Relaxed point defects in Y4Al2O9 (P21/c)

Each is one defect in a periodic cell, named by the atoms that it adds and removes. Nearby atoms may have rearranged, and its site needn't be the most stable one. Unless it was free, the lattice is the bulk crystal's, which may come from another functional.

Ni in place of one Al atom (Al15NiO72Y32, charge +3, atomic moments summing to 1.8 μB), loosely relaxed in r2SCAN:
120
Lattice="-3.8337 0 -10.5588 7.373 -10.4701 0.0005 -7.373 -10.4701 -0.0005" pbc="T T T"
O -4.414 -2.784 -10.351
O -4.534 -13.188 -10.346
O -8.62 -13.276 -10.156
O -1.32 -13.29 -10.156
Y 0.802 -11.802 -9.898
Y -6.497 -11.711 -9.775
Y -2.917 -11.727 -9.641
Y -2.994 -1.215 -9.603
O -8.398 -10.573 -9.435
O -0.997 -10.545 -9.437
O -4.748 -10.366 -9.427
O 2.575 -10.397 -9.426
O -8.416 -7.758 -9.356
O -1.047 -7.751 -9.364
Al -6.783 -7.1 -9.364
Al 0.59 -7.114 -9.362
Al -2.68 -17.606 -9.226
Al -2.675 -7.117 -9.23
O -2.818 -15.9 -8.956
O -2.784 -5.409 -8.962
O -6.653 -15.925 -8.832
O -6.634 -5.435 -8.85
Y -4.699 -14.73 -8.525
Y -4.675 -4.244 -8.52
Y -1.085 -14.576 -8.31
Y -1.063 -4.124 -8.206
O -6.384 -13.26 -8.084
O 1.055 -13.204 -8.109
O -6.268 -8.001 -7.952
O 1.102 -8.015 -7.952
O -3.205 -13.242 -7.896
O -3.085 -2.799 -7.909
O -3.073 -18.456 -7.733
O -3.078 -7.959 -7.736
Y -8.351 -9.321 -7.566
Y -0.988 -9.314 -7.562
Y -4.73 -9.451 -7.321
Y 2.628 -9.464 -7.314
O 4.572 -10.697 -7.05
O -6.604 -10.697 -7.031
O -2.79 -10.675 -7.018
O 0.75 -10.661 -6.913
Al -6.734 -12.371 -6.599
Al 0.613 -12.364 -6.628
O -1.023 -12.985 -6.542
Al -2.657 -12.337 -6.5
Al -2.631 -1.871 -6.482
O -1.064 -15.787 -6.422
O -4.64 -15.661 -6.42
O -1.066 -5.323 -6.392
O -4.653 -5.167 -6.404
O -0.994 -2.512 -6.406
Y -6.506 -6.508 -6.193
Y 0.867 -6.525 -6.197
Y -2.853 -17.063 -5.957
Y -2.896 -6.586 -5.931
O -0.761 -18.532 -5.699
O -0.778 -8.051 -5.697
O -4.996 -8.021 -5.482
O 2.369 -8.023 -5.476
O -6.147 -12.874 -5.032
O 1.103 -12.93 -5.05
O -3.051 -12.883 -4.881
O -3.121 -2.387 -4.887
Y -0.962 -14.36 -4.649
Y -0.958 -3.936 -4.564
Y -4.671 -14.482 -4.481
Y 2.665 -14.43 -4.376
O 0.804 -15.756 -4.154
O 0.836 -5.297 -4.166
Al -1.167 -19.086 -4.096
O -2.808 -18.468 -4.079
O -2.763 -15.645 -4.137
Al -1.186 -8.612 -4.097
O -2.824 -7.983 -4.05
O -2.788 -5.16 -4.143
Al -4.464 -8.589 -3.925
Al 2.912 -8.546 -3.912
O -8.396 -10.277 -3.585
O -4.607 -10.291 -3.604
O -1.035 -10.278 -3.6
O 2.748 -10.228 -3.53
Y 0.898 -11.472 -3.208
Y -6.521 -11.433 -3.223
Y -2.811 -11.559 -3.051
Y 4.498 -11.624 -3
O -0.828 -12.959 -2.798
O -0.75 -2.48 -2.824
O -0.666 -18.169 -2.683
O -0.65 -7.723 -2.689
O -4.873 -12.995 -2.63
O 2.427 -12.935 -2.606
O -4.856 -7.727 -2.442
O 2.573 -7.622 -2.433
Y -2.644 -16.923 -2.306
Y -2.786 -6.386 -2.266
Y 0.787 -6.259 -2.075
Y 0.878 -16.702 -2.032
O 2.819 -4.966 -1.817
O 2.804 -15.502 -1.713
O -1.032 -5.033 -1.682
O -1.019 -15.535 -1.569
Al -1.158 -13.843 -1.326
Al -1.153 -3.339 -1.338
Ni -4.449 -13.845 -1.18
Al 2.949 -13.839 -1.199
O -2.838 -13.154 -1.162
O 4.585 -13.197 -1.207
O -6.433 -10.566 -1.119
O 0.938 -10.531 -1.111
O -2.803 -10.423 -1.121
O 4.553 -10.394 -1.14
Y -0.902 -19.678 -0.886
Y -0.903 -9.188 -0.886
Y -4.648 -9.166 -0.68
Y 2.735 -9.144 -0.686
O -2.531 -7.65 -0.413
O 4.852 -7.653 -0.409
O 0.622 -18.182 -0.221
O 0.61 -7.668 -0.23

Ni in place of one Al atom (Al15NiO72Y32, charge -3), loosely relaxed in r2SCAN:
120
Lattice="-3.8337 0 -10.5588 7.373 -10.4701 0.0005 -7.373 -10.4701 -0.0005" pbc="T T T"
O -4.472 -13.27 -10.367
O -4.412 -2.767 -10.326
O -8.649 -13.272 -10.158
O -1.356 -13.344 -10.156
Y -6.541 -11.815 -9.926
Y 0.871 -11.722 -9.778
Y -2.945 -11.759 -9.693
Y -2.915 -1.233 -9.601
O -1.041 -10.567 -9.52
O -1.061 -7.752 -9.48
O -8.331 -10.538 -9.418
O -4.807 -10.427 -9.412
O 2.666 -10.394 -9.391
Al -6.762 -7.115 -9.359
Al 0.572 -7.111 -9.38
O -8.393 -7.739 -9.254
Al -2.679 -7.13 -9.254
Al -2.657 -17.592 -9.175
O -2.836 -15.89 -8.955
O -6.633 -5.45 -8.88
O -2.769 -5.425 -8.926
O -6.667 -15.923 -8.799
Y -4.691 -14.715 -8.489
Y -4.677 -4.273 -8.539
Y -1.089 -14.584 -8.291
Y -1.084 -4.08 -8.28
O 1 -13.316 -8.126
O -6.347 -13.196 -8.108
O -6.205 -7.994 -7.957
O 1.037 -8.042 -7.971
O -3.165 -13.246 -7.897
O -3.181 -2.799 -7.863
O -3.076 -18.469 -7.72
Y -0.977 -9.3 -7.663
O -3.04 -7.985 -7.749
Y -8.354 -9.324 -7.526
Y -4.722 -9.476 -7.327
O 0.704 -10.758 -7.244
Y 2.605 -9.454 -7.171
O 4.619 -10.711 -7.098
O -2.781 -10.686 -7.024
O -6.595 -10.646 -6.869
Al 0.619 -12.388 -6.678
Al -6.743 -12.35 -6.613
O -1.013 -12.995 -6.48
Al -2.645 -12.344 -6.492
O -1.008 -2.49 -6.514
Al -2.648 -1.864 -6.479
O -1.057 -15.797 -6.416
O -4.688 -15.565 -6.398
O -1.091 -5.274 -6.409
O -4.656 -5.186 -6.434
Y -6.516 -6.51 -6.176
Y 0.874 -6.486 -6.202
Y -2.868 -6.574 -5.956
Y -2.964 -17.132 -5.815
O -0.791 -8.042 -5.752
O -0.768 -18.547 -5.677
O 2.456 -7.817 -5.636
O -4.96 -7.987 -5.506
O -6.241 -12.925 -5.051
O 1.241 -12.869 -5.14
O -3.098 -12.885 -4.899
O -3.036 -2.401 -4.862
Y -0.99 -14.422 -4.597
Y -0.952 -3.888 -4.605
Y 2.666 -14.412 -4.403
Ni 2.586 -9.129 -4.356
Y -4.73 -14.444 -4.32
O 0.841 -15.77 -4.177
O 0.77 -5.286 -4.16
Al -1.232 -19.092 -4.063
O -2.798 -15.586 -4.133
Al -1.117 -8.617 -4.126
O -2.778 -7.966 -4.093
O -2.785 -5.151 -4.147
O -2.801 -18.354 -3.966
Al -4.416 -8.574 -3.961
O -8.437 -10.332 -3.704
O -4.584 -10.275 -3.743
O -1.093 -10.288 -3.633
Y 0.954 -11.39 -3.311
Y -6.468 -11.412 -3.244
Y -2.85 -11.606 -3.048
Y 4.567 -11.603 -2.965
O 2.847 -10.317 -3.007
O -0.764 -12.939 -2.881
O -0.711 -2.503 -2.79
O -0.496 -18.316 -2.675
O -0.673 -7.722 -2.679
O 2.377 -13.033 -2.618
O -4.917 -12.813 -2.617
O -4.8 -7.734 -2.47
Y -2.866 -16.914 -2.281
Y -2.735 -6.393 -2.281
Y 0.863 -16.723 -2.064
O 2.603 -7.516 -2.025
Y 0.872 -6.267 -2.037
O 2.731 -4.882 -1.876
O 2.838 -15.551 -1.662
O -0.978 -15.503 -1.725
O -1.05 -5.045 -1.587
Al -1.134 -13.814 -1.393
Al -1.156 -3.34 -1.307
Al 2.952 -13.866 -1.193
Al -4.437 -13.761 -1.235
O -2.776 -13.205 -1.245
O 4.579 -13.193 -1.177
O -2.845 -10.405 -1.155
O 0.819 -10.581 -1.115
O -6.386 -10.523 -1.117
O 4.737 -10.427 -1.047
Y 2.75 -9.334 -0.952
Y -0.929 -9.202 -0.9
Y -0.829 -19.627 -0.81
Y -4.633 -9.103 -0.64
O -2.623 -7.686 -0.422
O 5.071 -7.534 -0.356
O 0.748 -18.155 -0.206
O 0.349 -7.598 -0.137

Ni in place of one Al atom (Al15NiO72Y32, charge -2, atomic moments summing to 1.1 μB), relaxed in r2SCAN:
120
Lattice="-3.8337 0 -10.5588 7.373 -10.4701 0.0005 -7.373 -10.4701 -0.0005" pbc="T T T"
O -4.338 -13.344 -10.354
O -4.507 -2.757 -10.32
O -1.253 -13.279 -10.165
O -8.588 -13.163 -9.956
Y -6.638 -11.852 -9.963
Y 0.831 -11.811 -9.914
Y -2.946 -11.759 -9.682
Y -2.917 -1.295 -9.717
O -1.007 -10.551 -9.405
O -8.409 -10.485 -9.424
O -4.764 -10.414 -9.433
O 2.589 -10.396 -9.434
Al -6.777 -7.088 -9.352
Al 0.597 -7.104 -9.35
O -8.416 -7.706 -9.335
O -1.047 -7.726 -9.322
Al -2.681 -17.581 -9.211
Al -2.689 -7.123 -9.203
O -2.797 -15.884 -8.92
O -2.82 -5.423 -8.904
O -6.622 -15.917 -8.824
O -6.627 -5.427 -8.843
Y -4.669 -14.698 -8.494
Y -4.684 -4.219 -8.51
Y -1.072 -14.539 -8.294
Y -1.061 -4.086 -8.301
O -6.296 -13.196 -8.105
O 1.007 -13.209 -8.117
O -6.256 -8.001 -7.952
O 1.116 -8.017 -7.954
O -3.14 -13.224 -7.881
O -3.243 -2.713 -7.864
O -3.078 -18.451 -7.736
O -3.081 -7.989 -7.722
Y -8.351 -9.322 -7.542
Y -0.974 -9.326 -7.537
Y -4.746 -9.495 -7.332
Y 2.641 -9.481 -7.326
O -2.789 -10.662 -6.938
O -6.623 -10.649 -6.857
O 0.763 -10.648 -6.896
O 4.601 -10.63 -6.897
Al -6.739 -12.365 -6.625
Al 0.64 -12.35 -6.63
O -0.993 -12.958 -6.503
Al -2.636 -12.335 -6.459
O -1.015 -2.499 -6.548
Al -2.645 -1.847 -6.477
O -1.033 -15.78 -6.447
O -4.637 -15.677 -6.407
O -1.065 -5.323 -6.424
O -4.649 -5.174 -6.408
Y -6.495 -6.501 -6.176
Y 0.882 -6.497 -6.171
Y -2.871 -17.026 -5.949
Y -2.871 -6.569 -5.938
O -0.77 -18.513 -5.68
O -0.766 -8.061 -5.677
O -4.986 -7.998 -5.496
O 2.379 -8.029 -5.489
O -6.246 -12.992 -5.081
O 1.205 -12.924 -5.095
O -3.017 -12.93 -4.869
O -3.034 -2.434 -4.877
Y -0.945 -14.364 -4.63
Y -0.936 -3.898 -4.644
Y 2.686 -14.442 -4.387
O 0.841 -15.774 -4.161
O -2.684 -15.659 -4.195
Y -4.677 -14.471 -4.231
O 0.763 -5.325 -4.19
Al -1.187 -19.086 -4.08
O -2.824 -18.443 -4.053
Al -1.178 -8.616 -4.067
O -2.816 -7.976 -4.067
O -2.774 -5.168 -4.149
Al -4.457 -8.577 -3.941
Al 2.918 -8.61 -3.938
O -4.603 -10.271 -3.686
O 2.804 -10.321 -3.701
O -8.431 -10.282 -3.584
O -1.009 -10.275 -3.555
Y -6.422 -11.502 -3.247
Y 0.917 -11.477 -3.238
Y -2.912 -11.682 -2.954
Y 4.537 -11.632 -3.017
O -0.667 -13.021 -2.852
O -0.752 -2.501 -2.847
O -0.624 -18.2 -2.684
O -4.863 -12.86 -2.722
O -0.678 -7.7 -2.662
O 2.457 -12.948 -2.618
O -4.852 -7.712 -2.456
O 2.481 -7.806 -2.44
Y -2.768 -16.827 -2.298
Y -2.736 -6.394 -2.276
Y 0.841 -16.689 -2.055
Y 0.867 -6.183 -2.056
O 2.808 -5.106 -2.144
O 2.81 -15.511 -1.699
O -1.037 -15.526 -1.633
O -1.059 -5.066 -1.609
Al -1.159 -13.811 -1.345
Al -1.095 -3.359 -1.345
Al 2.982 -13.845 -1.211
O 4.618 -13.209 -1.242
O -2.708 -13.059 -1.212
Ni -4.842 -13.973 -1.1
O -6.434 -10.51 -1.14
O 0.958 -10.546 -1.129
O 4.535 -10.392 -1.14
O -2.866 -10.312 -1.145
Y -0.903 -19.665 -0.905
Y -0.903 -9.208 -0.901
Y -4.663 -9.111 -0.659
Y 2.71 -9.137 -0.648
O -2.525 -7.632 -0.393
O 4.821 -7.641 -0.407
O 0.599 -18.142 -0.202
O 0.616 -7.697 -0.194

Ni in place of one Al atom (Al15NiO72Y32, atomic moments summing to 2.8 μB), loosely relaxed in r2SCAN:
120
Lattice="-3.8337 0 -10.5588 7.373 -10.4701 0.0005 -7.373 -10.4701 -0.0005" pbc="T T T"
O -4.45 -13.262 -10.351
O -4.414 -2.781 -10.359
O -1.296 -13.287 -10.159
O -8.607 -13.221 -10.065
Y -6.571 -11.813 -9.914
Y 0.809 -11.791 -9.897
Y -2.942 -11.745 -9.673
Y -2.941 -1.245 -9.645
O -8.376 -10.531 -9.42
O -1.012 -10.548 -9.42
O -4.78 -10.409 -9.426
O 2.586 -10.403 -9.431
Al -6.787 -7.095 -9.355
Al 0.589 -7.098 -9.354
O -8.423 -7.73 -9.337
O -1.048 -7.737 -9.337
Al -2.687 -17.59 -9.21
Al -2.682 -7.116 -9.217
O -2.798 -5.406 -8.969
O -2.817 -15.889 -8.919
O -6.646 -15.902 -8.845
O -6.637 -5.431 -8.848
Y -4.689 -14.704 -8.503
Y -4.68 -4.235 -8.516
Y -1.08 -14.554 -8.293
Y -1.075 -4.09 -8.262
O -6.339 -13.203 -8.101
O 1.025 -13.208 -8.122
O -6.265 -8 -7.95
O -3.171 -13.226 -7.893
O 1.112 -7.998 -7.949
O -3.172 -2.76 -7.884
O -3.081 -18.45 -7.725
O -3.086 -7.965 -7.729
Y -8.348 -9.318 -7.545
Y -0.98 -9.322 -7.546
Y -4.747 -9.471 -7.323
Y 2.625 -9.47 -7.316
O -2.794 -10.661 -6.968
O 4.583 -10.666 -6.986
O 0.751 -10.653 -6.912
O -6.619 -10.647 -6.87
Al -6.742 -12.355 -6.613
Al 0.626 -12.355 -6.633
O -1.01 -12.971 -6.513
Al -2.648 -12.333 -6.481
O -1.008 -2.501 -6.497
Al -2.644 -1.86 -6.479
O -1.057 -15.779 -6.424
O -4.652 -15.649 -6.396
O -1.064 -5.316 -6.409
O -4.644 -5.17 -6.413
Y -6.497 -6.496 -6.182
Y 0.87 -6.509 -6.173
Y -2.872 -17.034 -5.949
Y -2.883 -6.576 -5.928
O -0.765 -18.514 -5.683
O -0.781 -8.052 -5.682
O -4.988 -8.001 -5.488
O 2.368 -8.021 -5.482
O -6.213 -12.947 -5.062
O 1.165 -12.927 -5.081
O -3.054 -12.908 -4.881
O -3.058 -2.419 -4.877
Y -0.947 -14.368 -4.63
Y -0.95 -3.905 -4.617
Y -4.694 -14.465 -4.362
Y 2.672 -14.436 -4.394
O 0.825 -15.768 -4.153
O 0.808 -5.311 -4.155
Al -1.184 -19.081 -4.086
O -2.821 -18.447 -4.067
O -2.752 -15.641 -4.15
Al -1.189 -8.625 -4.082
O -2.774 -5.162 -4.136
O -2.822 -7.976 -4.05
Al -4.461 -8.583 -3.936
Al 2.916 -8.592 -3.934
O -4.598 -10.285 -3.671
O 2.787 -10.295 -3.657
O -8.423 -10.278 -3.591
O -1.037 -10.292 -3.598
Y -6.48 -11.447 -3.257
Y 0.913 -11.477 -3.235
Y -2.859 -11.623 -3.016
Y 4.511 -11.626 -3.009
O -0.736 -12.982 -2.834
O -0.745 -2.495 -2.83
O -0.662 -18.186 -2.673
O -4.914 -12.89 -2.664
O -0.669 -7.734 -2.669
O 2.441 -12.95 -2.612
O -4.857 -7.731 -2.446
O 2.523 -7.741 -2.443
Y -2.72 -16.882 -2.289
Y -2.759 -6.39 -2.266
Y 0.824 -6.267 -2.064
Y 0.858 -16.702 -2.048
O 2.794 -5.072 -1.843
O 2.811 -15.516 -1.69
O -1.026 -15.532 -1.618
O -1.02 -5.055 -1.627
Al -1.155 -13.828 -1.348
Al -1.141 -3.351 -1.344
Ni -4.497 -13.866 -1.186
Al 2.959 -13.847 -1.201
O 4.596 -13.205 -1.211
O -2.771 -13.148 -1.237
O -6.43 -10.534 -1.133
O 0.944 -10.536 -1.129
O -2.839 -10.376 -1.147
O 4.541 -10.392 -1.14
Y -0.902 -19.671 -0.886
Y -0.907 -9.21 -0.879
Y -4.654 -9.136 -0.656
Y 2.717 -9.143 -0.659
O -2.536 -7.648 -0.399
O 4.835 -7.647 -0.401
O 0.606 -18.158 -0.205
O 0.613 -7.698 -0.208

Ni in place of one Al atom (Al15NiO72Y32, charge +2, atomic moments summing to 0.9 μB), loosely relaxed in r2SCAN:
120
Lattice="-3.8337 0 -10.5588 7.373 -10.4701 0.0005 -7.373 -10.4701 -0.0005" pbc="T T T"
O -4.534 -13.197 -10.354
O -4.408 -2.781 -10.352
O -8.609 -13.266 -10.161
O -1.316 -13.288 -10.16
Y 0.799 -11.795 -9.893
Y -6.501 -11.723 -9.788
Y -2.919 -11.724 -9.659
Y -2.999 -1.211 -9.605
O -8.393 -10.575 -9.43
O -1.005 -10.542 -9.436
O -4.757 -10.376 -9.422
O 2.577 -10.395 -9.423
O -1.045 -7.749 -9.356
Al -6.786 -7.103 -9.361
Al 0.59 -7.109 -9.36
O -8.42 -7.759 -9.343
Al -2.683 -17.604 -9.219
Al -2.673 -7.112 -9.229
O -2.776 -5.399 -8.985
O -2.819 -15.9 -8.941
O -6.636 -5.433 -8.866
O -6.653 -15.913 -8.849
Y -4.693 -14.726 -8.515
Y -4.676 -4.247 -8.516
Y -1.079 -14.573 -8.307
Y -1.065 -4.119 -8.21
O -6.372 -13.247 -8.084
O 1.053 -13.203 -8.112
O -3.204 -13.229 -7.905
O -6.266 -7.999 -7.949
O 1.111 -8.002 -7.949
O -3.09 -2.793 -7.91
O -3.078 -18.457 -7.726
O -3.084 -7.952 -7.736
Y -8.349 -9.321 -7.558
Y -0.981 -9.32 -7.557
Y -4.733 -9.452 -7.316
Y 2.619 -9.47 -7.301
O -6.608 -10.685 -6.987
O -2.789 -10.666 -6.996
O 4.574 -10.694 -7.032
O 0.746 -10.652 -6.903
Al -6.731 -12.368 -6.594
Al 0.615 -12.355 -6.629
O -1.023 -12.982 -6.547
Al -2.656 -12.335 -6.502
Al -2.629 -1.873 -6.479
O -1.061 -15.786 -6.424
O -4.646 -15.652 -6.412
O -1.066 -5.317 -6.398
O -4.646 -5.169 -6.413
O -0.992 -2.512 -6.424
Y -6.496 -6.495 -6.186
Y 0.866 -6.522 -6.184
Y -2.855 -17.056 -5.959
Y -2.897 -6.584 -5.925
O -0.762 -18.526 -5.696
O -0.787 -8.04 -5.694
O -4.99 -8.015 -5.48
O 2.366 -8.015 -5.473
O 1.105 -12.929 -5.053
O -6.16 -12.893 -5.027
O -3.051 -12.89 -4.884
O -3.102 -2.398 -4.882
Y -0.939 -14.363 -4.659
Y -0.968 -3.927 -4.573
Y -4.674 -14.488 -4.467
Y 2.654 -14.433 -4.398
O 0.827 -5.297 -4.158
Al -1.17 -19.088 -4.098
O -2.81 -18.468 -4.08
O 0.81 -15.765 -4.143
O -2.756 -15.644 -4.138
Al -1.186 -8.612 -4.097
O -2.79 -5.163 -4.137
O -2.824 -7.988 -4.04
Al -4.464 -8.592 -3.927
Al 2.911 -8.55 -3.915
O -8.401 -10.283 -3.599
O -4.607 -10.297 -3.626
O -1.035 -10.282 -3.614
O 2.755 -10.235 -3.554
Y 0.907 -11.471 -3.217
Y -6.522 -11.43 -3.229
Y -2.811 -11.558 -3.062
Y 4.492 -11.624 -3.001
O -0.825 -12.961 -2.802
O -0.743 -2.486 -2.819
O -0.672 -18.179 -2.679
O -0.647 -7.73 -2.685
O -4.872 -12.979 -2.629
O 2.428 -12.944 -2.61
O -4.86 -7.737 -2.441
O 2.571 -7.628 -2.434
Y -2.646 -16.929 -2.313
Y -2.783 -6.387 -2.262
Y 0.783 -6.264 -2.072
Y 0.876 -16.708 -2.04
O 2.813 -4.956 -1.853
O 2.805 -15.512 -1.695
O -1.032 -5.041 -1.659
O -1.022 -15.541 -1.575
Al -1.157 -13.849 -1.334
Al -1.152 -3.342 -1.334
Ni -4.451 -13.844 -1.187
Al 2.951 -13.844 -1.201
O -2.835 -13.164 -1.177
O 4.587 -13.198 -1.207
O -6.432 -10.568 -1.124
O 0.935 -10.533 -1.122
O -2.808 -10.427 -1.126
O 4.554 -10.392 -1.14
Y -0.898 -19.676 -0.874
Y -0.898 -9.196 -0.879
Y -4.65 -9.156 -0.666
Y 2.725 -9.148 -0.679
O -2.543 -7.662 -0.41
O 4.848 -7.649 -0.408
O 0.621 -18.18 -0.215
O 0.616 -7.677 -0.228

Cu in place of one Al atom (Al15CuO72Y32, charge -2), loosely relaxed in r2SCAN:
120
Lattice="-3.8337 0 -10.5588 7.373 -10.4701 0.0005 -7.373 -10.4701 -0.0005" pbc="T T T"
O -4.317 -13.362 -10.361
O -4.46 -2.766 -10.352
O -1.26 -13.274 -10.16
Y -6.674 -11.832 -9.954
O -8.604 -13.109 -9.942
Y 0.808 -11.801 -9.914
Y -2.959 -11.761 -9.685
Y -2.927 -1.263 -9.685
O -1.019 -10.55 -9.403
O -8.422 -10.455 -9.418
O -4.775 -10.415 -9.433
O 2.563 -10.39 -9.431
Al -6.786 -7.084 -9.353
O -8.427 -7.692 -9.34
O -1.058 -7.721 -9.317
Al 0.588 -7.108 -9.347
Al -2.692 -17.575 -9.21
Al -2.705 -7.129 -9.204
O -2.803 -15.878 -8.918
O -2.85 -5.432 -8.899
O -6.609 -15.93 -8.805
O -6.639 -5.423 -8.838
Y -4.674 -14.697 -8.489
Y -4.698 -4.217 -8.517
Y -1.063 -4.109 -8.357
Y -1.084 -14.536 -8.287
O -6.295 -13.193 -8.117
O 0.994 -13.202 -8.128
O -6.271 -7.998 -7.952
O 1.1 -8.024 -7.95
O -3.149 -13.216 -7.878
O -3.282 -2.706 -7.866
O -3.088 -18.446 -7.734
O -3.092 -7.991 -7.72
Y -8.359 -9.305 -7.542
Y -0.986 -9.325 -7.533
Y -4.761 -9.488 -7.332
Y 2.627 -9.475 -7.32
O -6.635 -10.652 -6.87
O -2.803 -10.655 -6.923
O 0.751 -10.648 -6.892
O 4.591 -10.637 -6.933
Al -6.753 -12.369 -6.638
Al 0.631 -12.351 -6.632
O -1.028 -2.504 -6.582
O -1.003 -12.956 -6.496
Al -2.646 -12.331 -6.452
Al -2.654 -1.85 -6.489
O -1.045 -15.775 -6.438
O -4.642 -15.668 -6.4
O -1.075 -5.317 -6.441
O -4.659 -5.169 -6.408
Y -6.504 -6.495 -6.178
Y 0.875 -6.482 -6.18
Y -2.888 -17.018 -5.944
Y -2.88 -6.557 -5.945
O -0.779 -18.508 -5.674
O -0.771 -8.058 -5.676
O -5.002 -7.997 -5.495
O 2.375 -8.019 -5.492
O -6.272 -12.991 -5.086
O 1.196 -12.924 -5.096
O -3.032 -12.931 -4.865
O -3.027 -2.433 -4.882
Y -0.94 -3.888 -4.667
Y -0.963 -14.363 -4.621
Y 2.676 -14.437 -4.391
O 0.832 -15.771 -4.158
O -2.708 -15.654 -4.183
Y -4.7 -14.453 -4.204
O 0.752 -5.325 -4.184
Al -1.198 -19.086 -4.078
Al -1.196 -8.619 -4.071
O -2.829 -7.966 -4.074
O -2.777 -5.162 -4.145
O -2.836 -18.444 -4.046
Al -4.468 -8.567 -3.941
Al 2.908 -8.621 -3.948
O -4.617 -10.257 -3.672
O 2.794 -10.335 -3.732
O -8.45 -10.281 -3.583
O -1.023 -10.272 -3.546
Y -6.424 -11.503 -3.233
Y 0.899 -11.481 -3.24
Y 4.525 -11.628 -3.022
Y -2.952 -11.698 -2.934
O -0.687 -13.019 -2.847
O -0.753 -2.516 -2.844
O -0.636 -18.2 -2.681
O -4.885 -12.848 -2.709
O -0.7 -7.704 -2.663
O 2.446 -12.946 -2.619
O -4.855 -7.697 -2.456
O 2.454 -7.836 -2.449
Y -2.773 -16.833 -2.292
Y -2.741 -6.391 -2.273
Y 0.834 -16.685 -2.053
Y 0.851 -6.227 -2.068
O 2.781 -5.142 -2.137
O 2.804 -15.506 -1.698
O -1.048 -15.532 -1.643
O -1.039 -5.067 -1.589
Al -1.132 -3.359 -1.35
Al -1.164 -13.817 -1.34
Al 2.962 -13.841 -1.207
O 4.6 -13.205 -1.232
O -2.718 -13.08 -1.185
O -6.451 -10.501 -1.128
O 0.947 -10.547 -1.132
O 4.518 -10.388 -1.144
O -2.881 -10.316 -1.141
Y -0.913 -19.666 -0.902
Cu -4.662 -14.194 -0.924
Y -0.924 -9.219 -0.905
Y -4.677 -9.108 -0.662
Y 2.695 -9.134 -0.64
O -2.529 -7.627 -0.393
O 4.809 -7.645 -0.405
O 0.586 -18.138 -0.2
O 0.607 -7.712 -0.196

Cu in place of one Al atom (Al15CuO72Y32, atomic moments summing to 1.9 μB), loosely relaxed in r2SCAN:
120
Lattice="-3.8337 0 -10.5588 7.373 -10.4701 0.0005 -7.373 -10.4701 -0.0005" pbc="T T T"
O -4.455 -13.256 -10.35
O -4.394 -2.791 -10.365
O -1.295 -13.281 -10.16
O -8.573 -13.178 -10.019
Y -6.583 -11.788 -9.869
Y 0.808 -11.789 -9.895
Y -2.945 -11.743 -9.666
Y -2.938 -1.241 -9.638
O -8.387 -10.499 -9.42
O -1.01 -10.548 -9.423
O -4.774 -10.398 -9.422
O 2.585 -10.403 -9.431
Al -6.782 -7.086 -9.356
Al 0.588 -7.102 -9.358
O -8.42 -7.715 -9.34
O -1.049 -7.738 -9.341
Al -2.686 -17.586 -9.217
Al -2.681 -7.11 -9.223
O -2.789 -5.399 -8.973
O -2.815 -15.884 -8.939
O -6.628 -5.422 -8.855
O -6.647 -15.909 -8.837
Y -4.686 -14.705 -8.496
Y -4.673 -4.229 -8.517
Y -1.081 -14.553 -8.299
Y -1.068 -4.081 -8.252
O -6.326 -13.212 -8.077
O 1.034 -13.204 -8.121
O 1.109 -8.007 -7.957
O -3.168 -13.228 -7.893
O -6.265 -7.992 -7.949
O -3.171 -2.754 -7.877
O -3.079 -18.448 -7.733
O -3.088 -7.96 -7.735
Y -8.346 -9.308 -7.547
Y -0.981 -9.321 -7.55
Y -4.746 -9.468 -7.324
Y 2.627 -9.47 -7.32
O -2.795 -10.664 -6.975
O 4.587 -10.662 -6.979
O -6.619 -10.656 -6.897
O 0.753 -10.653 -6.915
Al -6.733 -12.359 -6.595
Al 0.627 -12.354 -6.632
O -1.009 -12.968 -6.523
Al -2.649 -12.334 -6.479
O -1.003 -2.499 -6.483
Al -2.639 -1.856 -6.473
O -1.05 -15.779 -6.435
O -4.645 -15.665 -6.402
O -1.071 -5.319 -6.412
O -4.647 -5.172 -6.413
Y -6.497 -6.495 -6.178
Y 0.87 -6.51 -6.182
Y -2.867 -17.038 -5.952
Y -2.883 -6.576 -5.929
O -0.763 -18.514 -5.681
O -0.785 -8.054 -5.688
O -4.991 -8.007 -5.487
O 2.367 -8.028 -5.486
O 1.152 -12.927 -5.074
O -6.205 -12.944 -5.041
O -3.044 -12.913 -4.878
O -3.063 -2.415 -4.873
Y -0.952 -14.361 -4.641
Y -0.951 -3.913 -4.614
Y 2.67 -14.436 -4.392
Y -4.686 -14.488 -4.332
O -2.723 -15.654 -4.168
O 0.787 -5.324 -4.183
Al -1.179 -19.085 -4.085
O -2.821 -18.464 -4.073
O 0.822 -15.762 -4.15
Al -1.193 -8.631 -4.089
O -2.825 -7.98 -4.052
O -2.78 -5.164 -4.138
Al -4.465 -8.587 -3.934
Al 2.913 -8.6 -3.939
O -4.603 -10.289 -3.658
O -8.41 -10.278 -3.575
O -1.04 -10.3 -3.608
O 2.776 -10.3 -3.649
Y -6.474 -11.465 -3.228
Y 0.904 -11.481 -3.226
Y -2.867 -11.626 -3.008
Y 4.511 -11.626 -3.005
O -0.766 -12.985 -2.818
O -0.75 -2.496 -2.83
O -0.664 -18.181 -2.676
O -4.886 -12.922 -2.663
O -0.668 -7.741 -2.677
O 2.442 -12.948 -2.61
O -4.862 -7.724 -2.451
O 2.525 -7.743 -2.449
Y -2.731 -16.885 -2.308
Y -2.761 -6.392 -2.269
Y 0.827 -6.264 -2.092
Y 0.849 -16.698 -2.046
O 2.78 -5.041 -2.008
O 2.808 -15.512 -1.698
O -1.045 -15.54 -1.6
O -1.02 -5.056 -1.648
Al -1.172 -13.838 -1.334
Al -1.139 -3.355 -1.345
Al 2.96 -13.846 -1.2
O 4.599 -13.207 -1.205
O -2.791 -13.133 -1.193
Cu -4.495 -13.91 -1.119
O -6.426 -10.536 -1.123
O 0.939 -10.536 -1.128
O -2.834 -10.375 -1.137
O 4.539 -10.392 -1.138
Y -0.902 -19.673 -0.893
Y -0.906 -9.202 -0.874
Y -4.652 -9.128 -0.659
Y 2.713 -9.142 -0.663
O -2.533 -7.641 -0.4
O 4.829 -7.647 -0.409
O 0.608 -18.164 -0.209
O 0.615 -7.685 -0.216
